Relaxed structures from a DFT study of the reaction Al (second layer) + Si (top layer) → Al (top layer) + Si (second layer) (direct exchange between the top two layers; the two bonded atoms swap places directly, with no adatom or vacancy to help) on clean Si(001)-2×1, strained by −1.5% in its plane

They can include metastable forms and reference structures, such as a clean host or a free molecule. Learned potentials proposed many of the starting structures, and made any amorphous part.

A slab (AlH32Si111, net moment 1 μB), relaxed in r2SCAN+rVV10 with the first 64 atoms held:
144
Lattice="15.1441 0 0 0 15.1441 0 0 0 22.5" pbc="T T F"
H 1.893 0.771 6
H 5.679 0.771 6
H 9.465 0.771 6
H 13.251 0.771 6
H 1.893 3.015 6
H 5.679 3.015 6
H 9.465 3.015 6
H 13.251 3.015 6
H 1.893 4.557 6
H 5.679 4.557 6
H 9.465 4.557 6
H 13.251 4.557 6
H 1.893 6.801 6
H 5.679 6.801 6
H 9.465 6.801 6
H 13.251 6.801 6
H 1.893 8.343 6
H 5.679 8.343 6
H 9.465 8.343 6
H 13.251 8.343 6
H 1.893 10.587 6
H 5.679 10.587 6
H 9.465 10.587 6
H 13.251 10.587 6
H 1.893 12.129 6
H 5.679 12.129 6
H 9.465 12.129 6
H 13.251 12.129 6
H 1.893 14.373 6
H 5.679 14.373 6
H 9.465 14.373 6
H 13.251 14.373 6
Si 1.893 1.893 6.98
Si 5.679 1.893 6.98
Si 9.465 1.893 6.98
Si 13.251 1.893 6.98
Si 1.893 5.679 6.98
Si 5.679 5.679 6.98
Si 9.465 5.679 6.98
Si 13.251 5.679 6.98
Si 1.893 9.465 6.98
Si 5.679 9.465 6.98
Si 9.465 9.465 6.98
Si 13.251 9.465 6.98
Si 1.893 13.251 6.98
Si 5.679 13.251 6.98
Si 9.465 13.251 6.98
Si 13.251 13.251 6.98
Si 0 1.893 8.354
Si 3.786 1.893 8.354
Si 7.572 1.893 8.354
Si 11.358 1.893 8.354
Si 0 5.679 8.354
Si 3.786 5.679 8.354
Si 7.572 5.679 8.354
Si 11.358 5.679 8.354
Si 0 9.465 8.354
Si 3.786 9.465 8.354
Si 7.572 9.465 8.354
Si 11.358 9.465 8.354
Si 0 13.251 8.354
Si 3.786 13.251 8.354
Si 7.572 13.251 8.354
Si 11.358 13.251 8.354
Si 3.815 0.003 9.727
Si 7.513 -0.001 9.726
Si 3.845 3.784 9.718
Si 7.561 3.795 9.742
Si 11.41 3.793 9.734
Si 15.125 3.784 9.72
Si 3.794 7.579 9.718
Si 7.51 7.566 9.738
Si 11.347 7.561 9.742
Si 15.071 7.572 9.719
Si 3.851 11.363 9.722
Si 7.554 11.359 9.725
Si 11.425 11.359 9.722
Si 15.137 11.36 9.719
Si 11.386 15.136 9.719
Si 15.095 15.141 9.719
Si 1.876 0.006 11
Si 1.916 3.784 10.996
Si 9.497 3.799 11.044
Si 1.854 7.582 10.992
Si 9.495 11.346 11
Si 1.926 11.362 11.002
Si 9.45 15.109 10.99
Si 9.418 7.485 11.059
Si 5.66 0.025 11.202
Si 5.693 3.798 11.185
Si 13.281 3.779 11.186
Si 5.632 7.583 11.183
Si 13.213 7.562 11.185
Si 5.707 11.383 11.191
Si 13.293 11.363 11.178
Si 13.238 15.132 11.176
Si 9.486 1.86 12.304
Si 1.839 5.685 12.324
Si 9.489 9.428 12.313
Si 1.897 9.468 12.347
Si 1.901 13.257 12.342
Si 1.909 1.896 12.351
Si 9.472 13.228 12.373
Si 9.43 5.634 12.519
Si 5.706 1.923 12.624
Si 13.282 1.872 12.585
Si 5.59 5.693 12.581
Si 13.262 5.669 12.61
Si 5.657 9.487 12.595
Si 13.28 9.469 12.578
Si 13.266 13.248 12.605
Si 5.687 13.277 12.619
Si 7.737 1.87 13.848
Si 11.291 1.933 13.831
Si 3.62 5.578 13.842
Si 7.677 9.559 13.815
Si 11.294 9.562 13.827
Si 0.108 1.774 13.886
Si 3.709 2.029 13.897
Si 11.336 5.502 13.949
Si 0.083 5.791 13.887
Si 0.1 9.352 13.888
Si 3.687 9.595 13.902
Si 11.291 13.107 13.905
Si 3.692 13.161 13.888
Si 0.108 13.365 13.885
Si 7.656 13.48 13.932
Al 7.43 5.816 14.142
Si 2.803 0.026 14.627
Si 0.984 3.786 14.623
Si 2.776 7.587 14.618
Si 0.99 11.358 14.628
Si 8.626 11.516 14.593
Si 10.374 15.105 14.62
Si 8.595 3.846 14.729
Si 10.548 7.547 14.653
Si 8.309 7.78 15.179
Si 0.588 -0.001 15.39
Si 8.168 0.11 15.396
Si 10.841 3.677 15.354
Si 3.196 3.816 15.378
Si 0.565 7.573 15.388
Si 10.822 11.317 15.386
Si 3.203 11.38 15.39

A slab (AlH32Si111, net moment 1 μB), relaxed in r2SCAN+rVV10 with the first 64 atoms held:
144
Lattice="15.1441 0 0 0 15.1441 0 0 0 22.5" pbc="T T F"
H 1.893 0.771 6
H 5.679 0.771 6
H 9.465 0.771 6
H 13.251 0.771 6
H 1.893 3.015 6
H 5.679 3.015 6
H 9.465 3.015 6
H 13.251 3.015 6
H 1.893 4.557 6
H 5.679 4.557 6
H 9.465 4.557 6
H 13.251 4.557 6
H 1.893 6.801 6
H 5.679 6.801 6
H 9.465 6.801 6
H 13.251 6.801 6
H 1.893 8.343 6
H 5.679 8.343 6
H 9.465 8.343 6
H 13.251 8.343 6
H 1.893 10.587 6
H 5.679 10.587 6
H 9.465 10.587 6
H 13.251 10.587 6
H 1.893 12.129 6
H 5.679 12.129 6
H 9.465 12.129 6
H 13.251 12.129 6
H 1.893 14.373 6
H 5.679 14.373 6
H 9.465 14.373 6
H 13.251 14.373 6
Si 1.893 1.893 6.98
Si 5.679 1.893 6.98
Si 9.465 1.893 6.98
Si 13.251 1.893 6.98
Si 1.893 5.679 6.98
Si 5.679 5.679 6.98
Si 9.465 5.679 6.98
Si 13.251 5.679 6.98
Si 1.893 9.465 6.98
Si 5.679 9.465 6.98
Si 9.465 9.465 6.98
Si 13.251 9.465 6.98
Si 1.893 13.251 6.98
Si 5.679 13.251 6.98
Si 9.465 13.251 6.98
Si 13.251 13.251 6.98
Si 0 1.893 8.354
Si 3.786 1.893 8.354
Si 7.572 1.893 8.354
Si 11.358 1.893 8.354
Si 0 5.679 8.354
Si 3.786 5.679 8.354
Si 7.572 5.679 8.354
Si 11.358 5.679 8.354
Si 0 9.465 8.354
Si 3.786 9.465 8.354
Si 7.572 9.465 8.354
Si 11.358 9.465 8.354
Si 0 13.251 8.354
Si 3.786 13.251 8.354
Si 7.572 13.251 8.354
Si 11.358 13.251 8.354
Si 7.548 0.001 9.72
Si 11.42 0 9.722
Si 3.8 3.784 9.719
Si 7.519 3.789 9.73
Si 11.374 3.788 9.727
Si 15.083 3.786 9.72
Si 3.852 7.575 9.723
Si 7.57 7.566 9.742
Si 11.409 7.569 9.74
Si 15.129 7.575 9.721
Si 3.804 11.359 9.726
Si 7.516 11.357 9.732
Si 11.373 11.36 9.729
Si 15.082 11.36 9.723
Si 3.839 15.141 9.717
Si 15.127 15.142 9.72
Si 1.865 3.786 10.999
Si 9.446 3.808 11.021
Si 1.922 7.577 10.996
Si 9.444 11.34 11.019
Si 1.865 11.356 11.002
Si 1.916 15.141 10.999
Si 9.487 15.132 10.993
Si 9.497 7.565 11.061
Si 5.646 3.786 11.178
Si 13.226 3.792 11.184
Si 5.708 7.584 11.191
Si 13.285 7.589 11.184
Si 5.649 11.351 11.193
Si 13.225 11.364 11.186
Si 5.694 15.127 11.175
Si 13.283 15.136 11.183
Si 1.887 1.892 12.341
Si 9.477 1.894 12.325
Si 1.887 5.682 12.337
Si 1.89 13.25 12.344
Si 9.463 13.251 12.35
Si 9.458 5.65 12.441
Si 1.89 9.464 12.351
Si 9.438 9.471 12.401
Si 5.632 1.878 12.574
Si 13.271 1.888 12.586
Si 5.646 5.678 12.586
Si 13.265 5.692 12.59
Si 5.694 9.471 12.624
Si 13.242 9.483 12.609
Si 5.673 13.247 12.608
Si 13.248 13.251 12.613
Si 11.285 1.777 13.847
Si 7.626 1.861 13.816
Si 3.674 1.773 13.891
Si 0.097 2.006 13.886
Si 0.098 5.58 13.877
Si 7.585 5.661 13.901
Si 3.676 5.798 13.88
Si 11.343 5.908 13.945
Si 3.695 9.348 13.883
Si 11.277 9.355 13.922
Si 0.088 9.581 13.889
Si 7.651 9.567 13.935
Si 0.095 13.139 13.889
Si 7.657 13.118 13.895
Si 3.685 13.36 13.885
Si 11.258 13.361 13.89
Si 0.987 0 14.627
Si 2.793 3.789 14.617
Si 10.57 3.845 14.582
Si 0.991 7.582 14.629
Si 2.804 11.351 14.628
Si 10.342 11.356 14.63
Si 8.593 15.078 14.62
Al 8.674 7.596 14.865
Si 8.286 3.75 14.976
Si 10.803 0.015 15.387
Si 0.578 3.795 15.374
Si 3.21 7.574 15.39
Si 0.59 11.36 15.382
Si 8.133 11.369 15.396
Si 3.201 15.137 15.39
Si 11.047 7.625 15.523

A slab (AlH32Si111, net moment 1 μB), relaxed in r2SCAN+rVV10 with the first 64 atoms held:
144
Lattice="15.1441 0 0 0 15.1441 0 0 0 22.5" pbc="T T F"
H 1.893 0.771 6
H 5.679 0.771 6
H 9.465 0.771 6
H 13.251 0.771 6
H 1.893 3.015 6
H 5.679 3.015 6
H 9.465 3.015 6
H 13.251 3.015 6
H 1.893 4.557 6
H 5.679 4.557 6
H 9.465 4.557 6
H 13.251 4.557 6
H 1.893 6.801 6
H 5.679 6.801 6
H 9.465 6.801 6
H 13.251 6.801 6
H 1.893 8.343 6
H 5.679 8.343 6
H 9.465 8.343 6
H 13.251 8.343 6
H 1.893 10.587 6
H 5.679 10.587 6
H 9.465 10.587 6
H 13.251 10.587 6
H 1.893 12.129 6
H 5.679 12.129 6
H 9.465 12.129 6
H 13.251 12.129 6
H 1.893 14.373 6
H 5.679 14.373 6
H 9.465 14.373 6
H 13.251 14.373 6
Si 1.893 1.893 6.98
Si 5.679 1.893 6.98
Si 9.465 1.893 6.98
Si 13.251 1.893 6.98
Si 1.893 5.679 6.98
Si 5.679 5.679 6.98
Si 9.465 5.679 6.98
Si 13.251 5.679 6.98
Si 1.893 9.465 6.98
Si 5.679 9.465 6.98
Si 9.465 9.465 6.98
Si 13.251 9.465 6.98
Si 1.893 13.251 6.98
Si 5.679 13.251 6.98
Si 9.465 13.251 6.98
Si 13.251 13.251 6.98
Si 0 1.893 8.354
Si 3.786 1.893 8.354
Si 7.572 1.893 8.354
Si 11.358 1.893 8.354
Si 0 5.679 8.354
Si 3.786 5.679 8.354
Si 7.572 5.679 8.354
Si 11.358 5.679 8.354
Si 0 9.465 8.354
Si 3.786 9.465 8.354
Si 7.572 9.465 8.354
Si 11.358 9.465 8.354
Si 0 13.251 8.354
Si 3.786 13.251 8.354
Si 7.572 13.251 8.354
Si 11.358 13.251 8.354
Si 7.555 -0.001 9.725
Si 3.794 3.779 9.718
Si 7.51 3.792 9.738
Si 11.347 3.796 9.742
Si 15.07 3.786 9.719
Si 3.845 7.574 9.718
Si 7.561 7.563 9.742
Si 11.41 7.565 9.734
Si 15.125 7.575 9.72
Si 3.814 11.356 9.727
Si 7.513 11.36 9.725
Si 11.387 11.366 9.718
Si 15.095 11.361 9.719
Si 3.851 15.139 9.722
Si 11.425 15.143 9.723
Si 15.136 15.142 9.719
Si 9.495 0.011 11
Si 1.854 3.777 10.992
Si 1.916 7.575 10.996
Si 9.498 7.559 11.044
Si 1.876 11.352 11.001
Si 9.45 11.392 10.989
Si 1.926 15.142 11.001
Si 9.418 3.871 11.059
Si 5.632 3.775 11.183
Si 13.213 3.796 11.186
Si 5.693 7.56 11.185
Si 13.281 7.579 11.186
Si 5.66 11.333 11.201
Si 13.238 11.371 11.176
Si 5.707 15.12 11.19
Si 13.293 15.139 11.178
Si 1.896 1.89 12.348
Si 9.489 1.928 12.314
Si 1.838 5.673 12.323
Si 9.487 9.497 12.305
Si 1.903 13.247 12.341
Si 1.911 9.462 12.353
Si 9.472 13.272 12.372
Si 9.43 5.722 12.519
Si 5.658 1.871 12.594
Si 13.28 1.889 12.579
Si 5.589 5.665 12.581
Si 13.262 5.69 12.611
Si 5.707 9.435 12.623
Si 13.283 9.486 12.586
Si 5.688 13.226 12.618
Si 13.266 13.255 12.607
Si 7.677 1.8 13.817
Si 11.294 1.798 13.827
Si 3.619 5.781 13.841
Si 11.292 9.429 13.832
Si 7.737 9.488 13.848
Si 3.688 1.765 13.901
Si 0.099 2.004 13.889
Si 0.083 5.565 13.888
Si 11.336 5.859 13.949
Si 3.711 9.331 13.899
Si 0.109 9.583 13.888
Si 7.657 13.021 13.931
Si 0.11 13.135 13.884
Si 3.693 13.343 13.887
Si 11.289 13.397 13.905
Al 7.43 5.544 14.14
Si 2.774 3.772 14.616
Si 0.985 7.57 14.622
Si 2.809 11.334 14.632
Si 10.371 11.4 14.621
Si 8.624 14.987 14.596
Si 0.994 15.143 14.625
Si 10.548 3.813 14.654
Si 8.597 7.512 14.728
Si 8.31 3.58 15.178
Si 10.821 0.043 15.387
Si 0.564 3.783 15.389
Si 3.196 7.543 15.379
Si 10.843 7.684 15.355
Si 8.166 11.248 15.397
Si 0.593 11.358 15.389
Si 3.206 15.124 15.39

A slab (AlH32Si111, net moment 1 μB), relaxed in r2SCAN+rVV10 with the first 64 atoms held:
144
Lattice="15.1441 0 0 0 15.1441 0 0 0 22.5" pbc="T T F"
H 1.893 0.771 6
H 5.679 0.771 6
H 9.465 0.771 6
H 13.251 0.771 6
H 1.893 3.015 6
H 5.679 3.015 6
H 9.465 3.015 6
H 13.251 3.015 6
H 1.893 4.557 6
H 5.679 4.557 6
H 9.465 4.557 6
H 13.251 4.557 6
H 1.893 6.801 6
H 5.679 6.801 6
H 9.465 6.801 6
H 13.251 6.801 6
H 1.893 8.343 6
H 5.679 8.343 6
H 9.465 8.343 6
H 13.251 8.343 6
H 1.893 10.587 6
H 5.679 10.587 6
H 9.465 10.587 6
H 13.251 10.587 6
H 1.893 12.129 6
H 5.679 12.129 6
H 9.465 12.129 6
H 13.251 12.129 6
H 1.893 14.373 6
H 5.679 14.373 6
H 9.465 14.373 6
H 13.251 14.373 6
Si 1.893 1.893 6.98
Si 5.679 1.893 6.98
Si 9.465 1.893 6.98
Si 13.251 1.893 6.98
Si 1.893 5.679 6.98
Si 5.679 5.679 6.98
Si 9.465 5.679 6.98
Si 13.251 5.679 6.98
Si 1.893 9.465 6.98
Si 5.679 9.465 6.98
Si 9.465 9.465 6.98
Si 13.251 9.465 6.98
Si 1.893 13.251 6.98
Si 5.679 13.251 6.98
Si 9.465 13.251 6.98
Si 13.251 13.251 6.98
Si 0 1.893 8.354
Si 3.786 1.893 8.354
Si 7.572 1.893 8.354
Si 11.358 1.893 8.354
Si 0 5.679 8.354
Si 3.786 5.679 8.354
Si 7.572 5.679 8.354
Si 11.358 5.679 8.354
Si 0 9.465 8.354
Si 3.786 9.465 8.354
Si 7.572 9.465 8.354
Si 11.358 9.465 8.354
Si 0 13.251 8.354
Si 3.786 13.251 8.354
Si 7.572 13.251 8.354
Si 11.358 13.251 8.354
Si 7.564 0.001 9.731
Si 11.41 0.002 9.733
Si 3.809 3.786 9.727
Si 7.526 3.786 9.732
Si 11.377 3.786 9.731
Si 15.083 3.786 9.722
Si 3.841 7.578 9.715
Si 7.563 7.571 9.731
Si 11.41 7.57 9.733
Si 15.127 7.575 9.719
Si 3.803 11.358 9.727
Si 7.504 11.358 9.724
Si 11.373 11.358 9.726
Si 15.081 11.358 9.723
Si 3.841 15.138 9.715
Si 15.127 15.141 9.719
Si 9.491 0.02 11.039
Si 1.868 3.786 10.998
Si 9.449 3.786 11.03
Si 1.918 7.577 10.997
Si 9.49 7.551 11.038
Si 1.864 11.358 11.002
Si 9.431 11.358 11
Si 1.918 15.142 10.997
Si 5.662 3.785 11.19
Si 13.231 3.786 11.192
Si 5.696 7.593 11.169
Si 13.283 7.579 11.181
Si 5.649 11.358 11.197
Si 13.223 11.358 11.189
Si 5.697 15.122 11.169
Si 13.283 15.138 11.181
Si 1.891 1.891 12.34
Si 1.891 5.682 12.338
Si 1.895 9.465 12.348
Si 1.895 13.252 12.345
Si 9.491 1.916 12.408
Si 9.492 5.656 12.41
Si 9.464 9.469 12.355
Si 9.465 13.247 12.358
Si 5.646 1.864 12.572
Si 13.262 1.878 12.594
Si 5.646 5.707 12.571
Si 13.263 5.695 12.594
Si 5.682 9.466 12.618
Si 13.257 9.468 12.606
Si 5.683 13.249 12.619
Si 13.257 13.249 12.606
Si 3.683 1.768 13.881
Si 7.595 1.831 13.877
Si 11.31 1.832 13.907
Si 0.097 2.002 13.878
Si 0.098 5.57 13.877
Si 7.593 5.736 13.878
Si 11.31 5.745 13.907
Si 3.682 5.801 13.879
Si 3.691 9.352 13.892
Si 11.272 9.368 13.888
Si 0.097 9.577 13.891
Si 7.667 9.613 13.909
Si 0.098 13.138 13.888
Si 7.667 13.099 13.911
Si 3.689 13.362 13.89
Si 11.274 13.352 13.891
Si 0.99 0 14.626
Si 2.806 3.784 14.61
Si 0.991 7.572 14.626
Si 8.626 7.649 14.603
Si 2.797 11.357 14.631
Si 10.372 11.36 14.642
Si 8.628 15.062 14.604
Al 8.586 3.783 14.854
Si 10.984 3.788 15.139
Si 10.827 0.007 15.364
Si 0.591 3.786 15.369
Si 3.205 7.572 15.391
Si 10.826 7.57 15.363
Si 0.582 11.359 15.387
Si 8.157 11.356 15.425
Si 3.204 15.141 15.392
